Relaxed structures from a DFT study of the reaction Ti(NMe2)4 → Ti(NMe2)3* + NMe2* (dissociative adsorption) on bare Si(100), with buckled dimers (p(2×2))

They can include metastable forms and reference structures, such as a clean host or a free molecule. Learned potentials proposed many of the starting structures, and made any amorphous part.

A slab (C8H40N4Si56Ti), relaxed in r2SCAN+rVV10 with the first 32 atoms held:
109
Lattice="10.8715 0 0 0 10.8715 0 0 0 27.5" pbc="T T F"
H 0.814 0.797 6.007
H 6.227 0.815 6
H 1.92 1.904 6.007
H 7.338 1.927 6
H 3.515 3.532 6.007
H 8.969 3.509 6
H 4.622 4.638 6.007
H 10.08 4.62 6
H 6.25 6.233 6.007
H 0.791 6.251 6
H 7.356 7.339 6.007
H 1.903 7.362 6
H 3.533 8.945 6
H 8.951 8.968 6.007
H 4.644 10.056 6
H 10.057 10.074 6.007
Si 0 0 6.928
Si 5.436 0 6.928
Si 2.718 2.718 6.928
Si 8.154 2.718 6.928
Si 0 5.436 6.928
Si 5.436 5.436 6.928
Si 2.718 8.154 6.928
Si 8.154 8.154 6.928
Si 4.077 1.359 8.287
Si 9.513 1.359 8.287
Si 1.359 4.077 8.287
Si 6.795 4.077 8.287
Si 4.077 6.795 8.287
Si 9.513 6.795 8.287
Si 1.359 9.513 8.287
Si 6.795 9.513 8.287
Si 2.727 0.003 9.648
Si 5.475 2.667 9.639
Si 8.182 5.414 9.634
Si 2.691 5.46 9.634
Si 5.401 8.191 9.634
Si 8.148 0.002 9.651
Si 10.853 2.744 9.65
Si 0.011 8.131 9.654
Si 4.079 4.058 10.874
Si 6.805 6.815 10.881
Si 1.358 1.378 10.958
Si 9.505 9.498 10.967
Si 6.811 1.325 11.093
Si 9.518 4.087 11.085
Si 1.346 6.782 11.082
Si 4.064 9.537 11.072
Si 5.441 5.435 12.127
Si 0.002 0.006 12.28
Si 2.721 2.77 12.256
Si 8.12 8.14 12.272
Si 2.695 8.185 12.444
Si 8.186 2.681 12.466
Si 10.867 5.432 12.51
Si 5.453 10.836 12.506
Si 6.735 4.166 13.609
Si 4.188 6.752 13.571
Si 4.01 1.417 13.711
Si 9.482 6.929 13.745
Si 9.649 1.343 13.788
Si 1.376 3.959 13.788
Si 6.794 9.353 13.825
Si 1.24 9.521 13.771
Si 8.823 10.188 14.52
Si 2.014 0.66 14.598
Si 4.903 3.309 14.796
Si 3.22 5.039 14.796
Si 7.595 5.999 14.795
Si 5.791 7.522 15.092
Si 0.449 2.28 15.223
Si 10.412 8.605 15.162
H 7.297 2.284 15.643
H 8.624 3.669 16.085
H 3.386 7.703 16.162
H 1.699 7.154 16.305
H 6.208 1.123 16.393
C 6.637 2.128 16.494
N 5.545 3.133 16.519
N 3.159 5.612 16.528
H 9.779 4.868 16.631
N 7.783 5.555 16.578
C 2.719 7.019 16.685
C 8.766 4.481 16.79
Ti 5.538 5.415 16.782
H 2.251 3.76 17.101
H 3.871 1.963 17.174
H 1.196 5.154 17.173
H 9.239 6.998 17.155
H 7.56 7.56 17.257
H 7.222 2.172 17.416
C 2.222 4.818 17.353
C 8.215 6.703 17.412
C 4.594 2.689 17.565
H 2.716 7.277 17.747
H 8.707 4.089 17.811
H 4.051 3.53 17.987
H 5.152 2.218 18.376
H 2.448 4.956 18.416
H 4.86 7.927 18.355
H 8.179 6.417 18.467
N 5.478 5.942 18.599
H 6.341 4.107 19.148
C 5.147 7.239 19.149
C 5.969 5.027 19.606
H 6.013 7.668 19.674
H 4.322 7.171 19.873
H 6.8 5.472 20.173
H 5.187 4.753 20.329

A slab (C8H40N4Si56Ti, net moment 1 μB), relaxed in r2SCAN+rVV10 with the first 32 atoms held:
109
Lattice="10.8715 0 0 0 10.8715 0 0 0 27.5" pbc="T T F"
H 0.814 0.797 6.007
H 6.227 0.815 6
H 1.92 1.904 6.007
H 7.338 1.927 6
H 3.515 3.532 6.007
H 8.969 3.509 6
H 4.622 4.638 6.007
H 10.08 4.62 6
H 6.25 6.233 6.007
H 0.791 6.251 6
H 7.356 7.339 6.007
H 1.903 7.362 6
H 3.533 8.945 6
H 8.951 8.968 6.007
H 4.644 10.056 6
H 10.057 10.074 6.007
Si 0 0 6.928
Si 5.436 0 6.928
Si 2.718 2.718 6.928
Si 8.154 2.718 6.928
Si 0 5.436 6.928
Si 5.436 5.436 6.928
Si 2.718 8.154 6.928
Si 8.154 8.154 6.928
Si 4.077 1.359 8.287
Si 9.513 1.359 8.287
Si 1.359 4.077 8.287
Si 6.795 4.077 8.287
Si 4.077 6.795 8.287
Si 9.513 6.795 8.287
Si 1.359 9.513 8.287
Si 6.795 9.513 8.287
Si 2.726 0.002 9.648
Si 8.147 0.004 9.65
Si 5.474 2.67 9.64
Si 8.18 5.415 9.636
Si 2.692 5.458 9.634
Si 5.401 8.19 9.635
Si 10.851 2.746 9.65
Si 0.016 8.127 9.651
Si 4.084 4.065 10.878
Si 6.8 6.813 10.886
Si 1.361 1.384 10.956
Si 9.51 9.498 10.956
Si 6.811 1.329 11.092
Si 9.516 4.089 11.087
Si 1.348 6.778 11.082
Si 4.06 9.532 11.071
Si 5.438 5.438 12.142
Si 0.005 0.004 12.27
Si 2.725 2.774 12.253
Si 8.128 8.142 12.262
Si 2.698 8.173 12.447
Si 8.178 2.692 12.471
Si 10.866 5.435 12.512
Si 5.449 10.836 12.496
Si 6.731 4.174 13.631
Si 4.195 6.757 13.594
Si 4.019 1.421 13.707
Si 9.473 6.927 13.748
Si 9.644 1.342 13.776
Si 1.38 3.965 13.785
Si 6.788 9.352 13.81
Si 1.237 9.511 13.764
Si 1.998 0.671 14.531
Si 8.831 10.178 14.506
Si 4.9 3.305 14.82
Si 3.215 5.037 14.818
Si 7.584 6.016 14.814
Si 5.804 7.582 15.093
Si 0.445 2.276 15.211
Si 10.414 8.6 15.161
H 7.298 2.285 15.678
H 8.621 3.676 16.064
H 3.384 7.687 16.214
H 1.688 7.156 16.329
H 6.216 1.09 16.385
C 6.623 2.102 16.512
N 5.517 3.088 16.537
H 9.78 4.867 16.625
N 3.132 5.596 16.551
N 7.779 5.554 16.582
C 2.702 7.005 16.719
C 8.765 4.481 16.779
Ti 5.511 5.403 16.835
H 3.857 1.867 17.138
H 2.22 3.741 17.097
H 1.163 5.133 17.176
H 9.214 7.005 17.193
H 7.524 7.536 17.306
H 7.189 2.138 17.446
C 2.189 4.796 17.36
C 8.194 6.686 17.441
C 4.553 2.605 17.555
H 8.704 4.075 17.794
H 2.688 7.249 17.785
H 3.987 3.428 17.978
H 5.104 2.132 18.369
H 2.408 4.921 18.426
H 8.161 6.376 18.489
H 4.841 7.799 18.486
N 5.469 5.812 18.69
H 6.336 3.965 19.173
C 5.13 7.094 19.266
C 5.981 4.876 19.662
H 5.991 7.52 19.802
H 4.301 7.01 19.985
H 6.829 5.304 20.217
H 5.218 4.588 20.4

A slab (C8H40N4Si56Ti), relaxed in r2SCAN+rVV10 with the first 32 atoms held:
109
Lattice="10.8715 0 0 0 10.8715 0 0 0 27.5" pbc="T T F"
H 0.814 0.797 6.007
H 6.227 0.815 6
H 1.92 1.904 6.007
H 7.338 1.927 6
H 3.515 3.532 6.007
H 8.969 3.509 6
H 4.622 4.638 6.007
H 10.08 4.62 6
H 6.25 6.233 6.007
H 0.791 6.251 6
H 7.356 7.339 6.007
H 1.903 7.362 6
H 3.533 8.945 6
H 8.951 8.968 6.007
H 4.644 10.056 6
H 10.057 10.074 6.007
Si 0 0 6.928
Si 5.436 0 6.928
Si 2.718 2.718 6.928
Si 8.154 2.718 6.928
Si 0 5.436 6.928
Si 5.436 5.436 6.928
Si 2.718 8.154 6.928
Si 8.154 8.154 6.928
Si 4.077 1.359 8.287
Si 9.513 1.359 8.287
Si 1.359 4.077 8.287
Si 6.795 4.077 8.287
Si 4.077 6.795 8.287
Si 9.513 6.795 8.287
Si 1.359 9.513 8.287
Si 6.795 9.513 8.287
Si 2.726 0.003 9.648
Si 5.476 2.667 9.639
Si 10.851 2.744 9.65
Si 8.183 5.412 9.635
Si 2.692 5.46 9.634
Si 5.402 8.187 9.633
Si 8.148 0.006 9.651
Si 0.01 8.132 9.654
Si 4.082 4.061 10.873
Si 6.807 6.812 10.883
Si 1.354 1.379 10.958
Si 9.506 9.504 10.966
Si 6.814 1.329 11.095
Si 9.518 4.086 11.089
Si 1.345 6.78 11.081
Si 4.061 9.53 11.066
Si 5.448 5.429 12.132
Si 2.716 2.776 12.246
Si -0.001 0.01 12.285
Si 8.119 8.148 12.264
Si 2.693 8.18 12.443
Si 8.188 2.683 12.479
Si 10.866 5.434 12.513
Si 5.452 10.83 12.49
Si 6.746 4.176 13.631
Si 4.185 6.741 13.567
Si 4.011 1.414 13.678
Si 9.481 6.941 13.736
Si 9.646 1.341 13.799
Si 1.373 3.957 13.792
Si 6.791 9.356 13.816
Si 1.235 9.514 13.771
Si 2.009 0.666 14.548
Si 8.812 10.191 14.54
Si 4.908 3.289 14.783
Si 3.218 5.028 14.803
Si 7.597 6.03 14.797
Si 5.78 7.549 15.08
Si 0.46 2.277 15.233
Si 10.406 8.606 15.169
H 7.425 2.652 15.896
H 8.862 3.829 16.019
H 3.329 7.733 16.035
H 1.672 7.129 16.279
H 6.491 1.238 16.362
N 5.444 3.078 16.522
N 3.198 5.656 16.526
C 6.692 2.288 16.608
N 7.802 5.593 16.575
C 2.712 7.055 16.622
H 9.852 5.108 16.689
Ti 5.526 5.392 16.739
C 8.88 4.607 16.777
H 3.451 2.414 16.914
H 2.346 3.827 17.236
H 9.122 7.146 17.2
H 7.399 7.55 17.316
C 4.433 2.412 17.384
H 1.309 5.224 17.381
C 8.129 6.75 17.444
H 4.705 1.364 17.523
C 2.347 4.887 17.462
H 7.117 2.336 17.614
H 2.739 7.375 17.667
H 8.817 4.146 17.767
H 4.364 2.889 18.363
H 4.841 7.661 18.385
H 2.689 5.044 18.49
H 8.118 6.427 18.489
N 5.484 5.677 18.609
H 6.316 3.828 19.138
C 5.103 6.954 19.175
C 5.969 4.752 19.604
H 5.933 7.39 19.749
H 4.243 6.856 19.854
H 6.812 5.181 20.166
H 5.188 4.495 20.336

A slab (C8H40N4Si56Ti, net moment 1 μB), relaxed in r2SCAN+rVV10 with the first 32 atoms held:
109
Lattice="10.8715 0 0 0 10.8715 0 0 0 27.5" pbc="T T F"
H 0.814 0.797 6.007
H 6.227 0.815 6
H 1.92 1.904 6.007
H 7.338 1.927 6
H 3.515 3.532 6.007
H 8.969 3.509 6
H 4.622 4.638 6.007
H 10.08 4.62 6
H 6.25 6.233 6.007
H 0.791 6.251 6
H 7.356 7.339 6.007
H 1.903 7.362 6
H 3.533 8.945 6
H 8.951 8.968 6.007
H 4.644 10.056 6
H 10.057 10.074 6.007
Si 0 0 6.928
Si 5.436 0 6.928
Si 2.718 2.718 6.928
Si 8.154 2.718 6.928
Si 0 5.436 6.928
Si 5.436 5.436 6.928
Si 2.718 8.154 6.928
Si 8.154 8.154 6.928
Si 4.077 1.359 8.287
Si 9.513 1.359 8.287
Si 1.359 4.077 8.287
Si 6.795 4.077 8.287
Si 4.077 6.795 8.287
Si 9.513 6.795 8.287
Si 1.359 9.513 8.287
Si 6.795 9.513 8.287
Si 2.724 0.003 9.649
Si 8.148 0.006 9.649
Si 5.474 2.669 9.639
Si 10.85 2.747 9.649
Si 8.181 5.415 9.637
Si 2.694 5.458 9.634
Si 5.402 8.186 9.634
Si 0.015 8.128 9.653
Si 4.085 4.063 10.877
Si 6.801 6.81 10.888
Si 1.356 1.386 10.956
Si 9.51 9.503 10.957
Si 6.816 1.332 11.091
Si 9.518 4.09 11.089
Si 1.347 6.776 11.083
Si 4.058 9.527 11.066
Si 5.448 5.425 12.146
Si 0.004 0.008 12.276
Si 2.716 2.781 12.25
Si 8.125 8.147 12.258
Si 2.698 8.169 12.447
Si 8.184 2.692 12.475
Si 10.865 5.438 12.517
Si 5.448 10.836 12.481
Si 6.752 4.177 13.645
Si 4.19 6.738 13.585
Si 4.021 1.425 13.681
Si 9.473 6.937 13.744
Si 9.646 1.345 13.787
Si 1.375 3.965 13.798
Si 6.781 9.357 13.801
Si 1.237 9.508 13.767
Si 1.999 0.678 14.502
Si 8.826 10.18 14.508
Si 4.916 3.297 14.801
Si 3.215 5.026 14.833
Si 7.588 6.036 14.817
Si 5.802 7.583 15.066
Si 0.454 2.274 15.229
Si 10.41 8.604 15.169
H 7.424 2.692 15.975
H 8.877 3.85 16
H 3.333 7.727 16.05
H 1.669 7.155 16.323
H 6.518 1.235 16.368
N 5.413 3.042 16.539
C 6.677 2.285 16.646
N 7.799 5.593 16.582
N 3.174 5.659 16.553
C 2.712 7.065 16.649
H 9.855 5.122 16.7
C 8.885 4.615 16.772
H 3.395 2.496 16.943
Ti 5.503 5.356 16.856
H 4.563 1.231 17.234
H 9.095 7.155 17.244
C 4.395 2.309 17.324
H 2.315 3.839 17.276
H 1.273 5.237 17.389
H 7.368 7.528 17.353
C 2.311 4.901 17.487
C 8.108 6.735 17.472
H 7.062 2.318 17.669
H 2.763 7.393 17.691
H 8.818 4.134 17.753
H 5.067 7.272 18.214
H 4.436 2.588 18.379
H 2.638 5.067 18.517
H 8.099 6.389 18.51
N 5.527 5.289 18.743
C 5.212 6.65 19.118
H 6.183 3.453 19.48
H 4.285 6.719 19.704
H 6.024 7.121 19.689
C 5.892 4.44 19.841
H 6.741 4.856 20.404
H 5.063 4.313 20.552

A slab (C8H40N4Si56Ti), relaxed in r2SCAN+rVV10 with the first 32 atoms held:
109
Lattice="10.8715 0 0 0 10.8715 0 0 0 27.5" pbc="T T F"
H 0.814 0.798 6.007
H 6.227 0.815 6
H 1.92 1.904 6.007
H 7.338 1.927 6
H 3.515 3.532 6.007
H 8.969 3.509 6
H 4.622 4.638 6.007
H 10.08 4.62 6
H 6.25 6.233 6.007
H 0.791 6.251 6
H 7.356 7.339 6.007
H 1.903 7.362 6
H 3.533 8.945 6
H 8.951 8.968 6.007
H 4.644 10.056 6
H 10.057 10.074 6.007
Si 0 0 6.928
Si 5.436 0 6.928
Si 2.718 2.718 6.928
Si 8.154 2.718 6.928
Si 0 5.436 6.928
Si 5.436 5.436 6.928
Si 2.718 8.154 6.928
Si 8.154 8.154 6.928
Si 4.077 1.359 8.287
Si 9.513 1.359 8.287
Si 1.359 4.077 8.287
Si 6.795 4.077 8.287
Si 4.077 6.795 8.287
Si 9.513 6.795 8.287
Si 1.359 9.513 8.287
Si 6.795 9.513 8.287
Si 8.155 0.01 9.646
Si 5.49 2.676 9.638
Si 10.818 2.76 9.638
Si 8.153 5.427 9.646
Si 2.708 5.459 9.641
Si 0.044 8.126 9.647
Si 5.393 8.182 9.647
Si 2.728 10.849 9.641
Si 1.322 1.363 10.883
Si 4.114 4.074 10.883
Si 6.76 6.795 10.931
Si 9.548 9.512 10.931
Si 6.831 1.34 11.092
Si 9.477 4.097 11.092
Si 1.385 6.8 11.095
Si 4.052 9.508 11.094
Si 2.717 2.719 12.126
Si 8.154 8.154 12.217
Si 0.024 0.004 12.282
Si 5.412 5.432 12.282
Si 8.154 2.718 12.531
Si 10.861 5.452 12.458
Si 2.719 8.154 12.548
Si 5.447 10.855 12.458
Si 4.005 1.461 13.599
Si 1.429 3.975 13.602
Si 9.493 6.924 13.734
Si 6.816 9.384 13.734
Si 9.689 1.4 13.814
Si 6.621 4.037 13.813
Si 4.196 6.755 13.81
Si 1.241 9.554 13.81
Si 7.438 6.105 14.497
Si 8.871 10.203 14.497
Si 2.198 0.616 14.812
Si 3.236 4.823 14.812
Si 0.588 2.349 15.078
Si 4.845 3.09 15.072
Si 5.914 7.714 15.165
Si 10.396 8.593 15.165
H 4.821 0.375 16.219
H 0.621 5.042 16.232
H 3.973 9.686 16.326
H 1.454 6.609 16.363
N 2.737 0.527 16.578
N 2.707 4.904 16.58
C 4.032 10.702 16.737
C 1.407 5.585 16.756
H 3.722 6.689 17.127
H 1.711 9.619 17.122
H 0.736 0.217 17.213
Ti 2.744 2.714 17.167
H 4.709 5.227 17.208
C 3.711 5.626 17.393
C 1.731 10.681 17.392
H 5.763 3.396 17.648
H 10.603 2.087 17.671
H 1.15 5.635 17.816
H 4.291 10.629 17.794
H 6.123 1.821 18.353
N 4.101 2.418 18.511
C 5.521 2.735 18.474
C 10.869 2.699 18.527
N 1.42 3.006 18.545
H 10.27 3.621 18.473
H 3.477 5.531 18.455
H 1.97 10.77 18.454
H 5.827 3.206 19.42
H 10.583 2.177 19.453
H 4.466 0.731 19.726
C 3.854 1.644 19.718
H 2.808 1.36 19.801
C 1.693 3.758 19.759
H 2.744 4.026 19.834
H 1.094 4.68 19.789
H 4.132 2.213 20.616
H 1.416 3.179 20.652

A slab (C8H40N4Si56Ti), relaxed in r2SCAN+rVV10 with the first 32 atoms held:
109
Lattice="10.8715 0 0 0 10.8715 0 0 0 27.5" pbc="T T F"
H 0.814 0.797 6.007
H 6.227 0.815 6
H 1.92 1.904 6.007
H 7.338 1.927 6
H 3.515 3.532 6.007
H 8.969 3.509 6
H 4.622 4.638 6.007
H 10.08 4.62 6
H 6.25 6.233 6.007
H 0.791 6.251 6
H 7.356 7.339 6.007
H 1.903 7.362 6
H 3.533 8.945 6
H 8.951 8.968 6.007
H 4.644 10.056 6
H 10.057 10.074 6.007
Si 0 0 6.928
Si 5.436 0 6.928
Si 2.718 2.718 6.928
Si 8.154 2.718 6.928
Si 0 5.436 6.928
Si 5.436 5.436 6.928
Si 2.718 8.154 6.928
Si 8.154 8.154 6.928
Si 4.077 1.359 8.287
Si 9.513 1.359 8.287
Si 1.359 4.077 8.287
Si 6.795 4.077 8.287
Si 4.077 6.795 8.287
Si 9.513 6.795 8.287
Si 1.359 9.513 8.287
Si 6.795 9.513 8.287
Si 8.14 0.008 9.638
Si 5.475 2.686 9.64
Si 10.835 2.754 9.644
Si 2.716 5.447 9.646
Si 0.043 8.106 9.637
Si 5.395 8.195 9.642
Si 2.724 10.863 9.649
Si 8.166 5.42 9.651
Si 1.344 1.382 10.924
Si 4.101 4.061 10.923
Si 6.771 6.81 10.913
Si 9.534 9.492 10.896
Si 6.81 1.345 11.076
Si 9.503 4.086 11.097
Si 1.377 6.773 11.085
Si 4.054 9.526 11.091
Si 10.854 0.004 12.227
Si 2.702 2.742 12.245
Si 8.167 8.141 12.219
Si 5.423 5.467 12.258
Si 5.413 0.03 12.475
Si 8.165 2.689 12.49
Si 0.035 5.406 12.493
Si 2.702 8.159 12.495
Si 6.651 4.038 13.732
Si 9.573 6.939 13.721
Si 6.85 9.44 13.672
Si 1.2 9.523 13.739
Si 9.629 1.291 13.754
Si 4.075 1.531 13.755
Si 1.429 3.967 13.78
Si 4.084 6.695 13.76
Si 7.579 6.024 14.432
Si 2.011 0.715 14.462
Si 5.922 7.625 14.898
Si 8.743 10.25 14.873
Si 3.263 4.86 15.021
Si 0.429 2.276 15.135
Si 4.988 3.193 15.184
Si 10.44 8.582 15.194
H 6.552 1.052 15.852
H 1.781 7.017 15.961
H 8.043 1.882 16.289
C 7.376 1.061 16.575
N 2.845 5.347 16.649
H 2.908 9.165 16.562
N 8.091 10.643 16.574
H 0.753 5.772 16.679
Ti 6.39 9.327 16.729
C 1.735 6.27 16.756
H 3.257 0.669 17.025
H 8.552 7.673 17.052
H 4.123 8 17.103
N 4.718 10.043 17.203
C 3.706 8.993 17.297
H 4.863 1.266 17.431
H 9.796 0.595 17.525
C 4.167 0.446 17.602
H 6.976 1.273 17.57
H 3.748 3.751 17.665
H 1.762 6.804 17.715
H 9.642 9.706 17.662
C 9.087 10.643 17.666
H 1.978 3.789 17.817
C 2.884 4.412 17.76
H 7.736 6.325 17.861
C 8.009 7.385 17.963
N 6.835 8.209 18.17
H 3.252 8.987 18.297
H 8.574 10.765 18.624
H 3.881 0.428 18.662
H 2.972 4.966 18.704
H 8.714 7.485 18.799
H 5.723 6.816 19.288
C 6.105 7.844 19.36
H 5.263 8.517 19.515
H 6.755 7.894 20.243

A slab (C8H40N4Si56Ti), relaxed in r2SCAN+rVV10 with the first 32 atoms held:
109
Lattice="10.8715 0 0 0 10.8715 0 0 0 27.5" pbc="T T F"
H 0.814 0.797 6.007
H 6.227 0.815 6
H 1.92 1.904 6.007
H 7.338 1.927 6
H 3.515 3.532 6.007
H 8.969 3.509 6
H 4.622 4.638 6.007
H 10.08 4.62 6
H 6.25 6.233 6.007
H 0.791 6.251 6
H 7.356 7.339 6.007
H 1.903 7.362 6
H 3.533 8.945 6
H 8.951 8.968 6.007
H 4.644 10.056 6
H 10.057 10.074 6.007
Si 0 0 6.928
Si 5.436 0 6.928
Si 2.718 2.718 6.928
Si 8.154 2.718 6.928
Si 0 5.436 6.928
Si 5.436 5.436 6.928
Si 2.718 8.154 6.928
Si 8.154 8.154 6.928
Si 4.077 1.359 8.287
Si 9.513 1.359 8.287
Si 1.359 4.077 8.287
Si 6.795 4.077 8.287
Si 4.077 6.795 8.287
Si 9.513 6.795 8.287
Si 1.359 9.513 8.287
Si 6.795 9.513 8.287
Si 8.137 0.009 9.637
Si 5.474 2.684 9.642
Si 10.833 2.757 9.643
Si 2.717 5.445 9.647
Si 0.043 8.104 9.635
Si 5.399 8.193 9.645
Si 2.728 10.864 9.647
Si 8.164 5.421 9.653
Si 1.35 1.389 10.915
Si 4.104 4.062 10.927
Si 6.773 6.808 10.923
Si 9.529 9.489 10.887
Si 6.808 1.343 11.08
Si 9.496 4.084 11.101
Si 1.379 6.771 11.084
Si 4.062 9.53 11.09
Si 10.857 0.002 12.198
Si 2.705 2.742 12.25
Si 8.171 8.144 12.225
Si 5.428 5.46 12.27
Si 5.417 0.029 12.489
Si 8.154 2.689 12.499
Si 0.026 5.41 12.492
Si 2.711 8.161 12.483
Si 9.636 1.279 13.726
Si 9.572 6.941 13.727
Si 6.855 9.429 13.691
Si 1.203 9.528 13.705
Si 4.077 1.537 13.767
Si 1.4 3.95 13.777
Si 6.632 4.019 13.764
Si 4.065 6.678 13.753
Si 2.001 0.723 14.428
Si 7.574 6.014 14.429
Si 5.908 7.604 14.901
Si 8.774 10.241 14.873
Si 3.194 4.854 15.024
Si 0.413 2.258 15.139
Si 4.947 3.197 15.232
Si 10.482 8.574 15.192
H 6.712 1.168 15.728
H 3.543 9.109 16.009
H 8.226 1.936 16.243
H 0.671 5.403 16.264
C 7.49 1.162 16.493
N 8.141 10.706 16.56
N 2.726 5.245 16.654
Ti 6.535 9.25 16.73
H 3.043 10.684 16.662
C 3.569 9.743 16.895
C 1.415 5.768 16.976
H 1.38 6.868 16.958
H 8.713 7.585 17.01
N 4.928 10.017 17.306
H 7.031 1.421 17.448
H 4.696 5.2 17.368
H 9.878 0.628 17.482
C 3.733 5.661 17.606
H 3.876 6.755 17.617
H 3.006 9.243 17.696
H 9.652 9.752 17.692
C 9.136 10.711 17.652
H 7.915 6.234 17.839
C 8.184 7.296 17.929
H 1.114 5.435 17.978
H 4.695 1.072 18.137
N 7.009 8.116 18.149
C 4.993 0.057 18.433
H 8.63 0.023 18.605
H 3.448 5.35 18.62
H 6.007 0.102 18.844
H 8.902 7.405 18.753
H 4.328 10.591 19.239
H 6.002 6.705 19.335
C 6.306 7.76 19.359
H 5.411 8.37 19.477
H 6.947 7.899 20.241

A slab (C8H40N4Si56Ti), relaxed in r2SCAN+rVV10 with the first 32 atoms held:
109
Lattice="10.8715 0 0 0 10.8715 0 0 0 27.5" pbc="T T F"
H 0.814 0.797 6.007
H 6.227 0.815 6
H 1.92 1.904 6.007
H 7.338 1.927 6
H 3.515 3.532 6.007
H 8.969 3.509 6
H 4.622 4.638 6.007
H 10.08 4.62 6
H 6.25 6.233 6.007
H 0.791 6.251 6
H 7.356 7.339 6.007
H 1.903 7.362 6
H 3.533 8.945 6
H 8.951 8.968 6.007
H 4.644 10.056 6
H 10.057 10.074 6.007
Si 0 0 6.928
Si 5.436 0 6.928
Si 2.718 2.718 6.928
Si 8.154 2.718 6.928
Si 0 5.436 6.928
Si 5.436 5.436 6.928
Si 2.718 8.154 6.928
Si 8.154 8.154 6.928
Si 4.077 1.359 8.287
Si 9.513 1.359 8.287
Si 1.359 4.077 8.287
Si 6.795 4.077 8.287
Si 4.077 6.795 8.287
Si 9.513 6.795 8.287
Si 1.359 9.513 8.287
Si 6.795 9.513 8.287
Si 8.14 0.008 9.637
Si 5.475 2.686 9.641
Si 10.834 2.755 9.644
Si 2.717 5.446 9.647
Si 0.044 8.105 9.636
Si 5.396 8.194 9.643
Si 2.724 10.864 9.648
Si 8.165 5.42 9.652
Si 1.345 1.384 10.922
Si 4.103 4.061 10.927
Si 6.77 6.807 10.915
Si 9.536 9.493 10.894
Si 6.81 1.345 11.076
Si 9.499 4.082 11.098
Si 1.38 6.773 11.086
Si 4.055 9.528 11.089
Si 10.855 0.004 12.225
Si 2.703 2.74 12.247
Si 8.17 8.14 12.214
Si 5.421 5.468 12.266
Si 5.414 0.03 12.475
Si 8.163 2.684 12.496
Si 0.029 5.407 12.49
Si 2.707 8.161 12.492
Si 6.647 4.03 13.742
Si 9.57 6.939 13.718
Si 6.854 9.437 13.669
Si 1.2 9.519 13.733
Si 9.63 1.283 13.757
Si 4.073 1.527 13.759
Si 1.407 3.952 13.775
Si 4.071 6.689 13.762
Si 7.579 6.015 14.432
Si 2.007 0.711 14.458
Si 5.921 7.617 14.886
Si 8.754 10.233 14.876
Si 3.198 4.863 15.03
Si 0.424 2.266 15.15
Si 4.958 3.209 15.182
Si 10.462 8.563 15.204
H 6.536 1.031 15.825
H 0.704 5.599 16.129
H 8.02 1.874 16.26
H 2.869 9.211 16.493
C 7.358 1.051 16.551
N 8.08 10.636 16.565
N 2.698 5.205 16.655
Ti 6.361 9.34 16.705
H 3.238 0.707 17.022
C 1.37 5.669 16.991
H 4.089 8.035 16.99
H 8.506 7.672 17.076
C 3.669 9.018 17.222
N 4.686 10.065 17.163
H 1.37 6.72 17.317
H 9.769 0.599 17.533
H 4.845 1.278 17.458
H 6.953 1.269 17.543
H 4.594 4.897 17.496
C 4.142 0.459 17.597
H 9.621 9.71 17.673
C 9.063 10.644 17.669
H 0.941 5.059 17.798
C 3.588 5.202 17.792
H 7.701 6.367 17.961
C 7.973 7.431 18.005
N 6.798 8.263 18.179
H 3.218 8.974 18.223
H 3.651 6.198 18.258
H 3.236 4.503 18.565
H 8.538 10.765 18.62
H 3.849 0.409 18.655
H 8.685 7.574 18.829
C 6.101 7.984 19.412
H 5.774 6.936 19.454
H 5.226 8.626 19.51
H 6.756 8.159 20.276
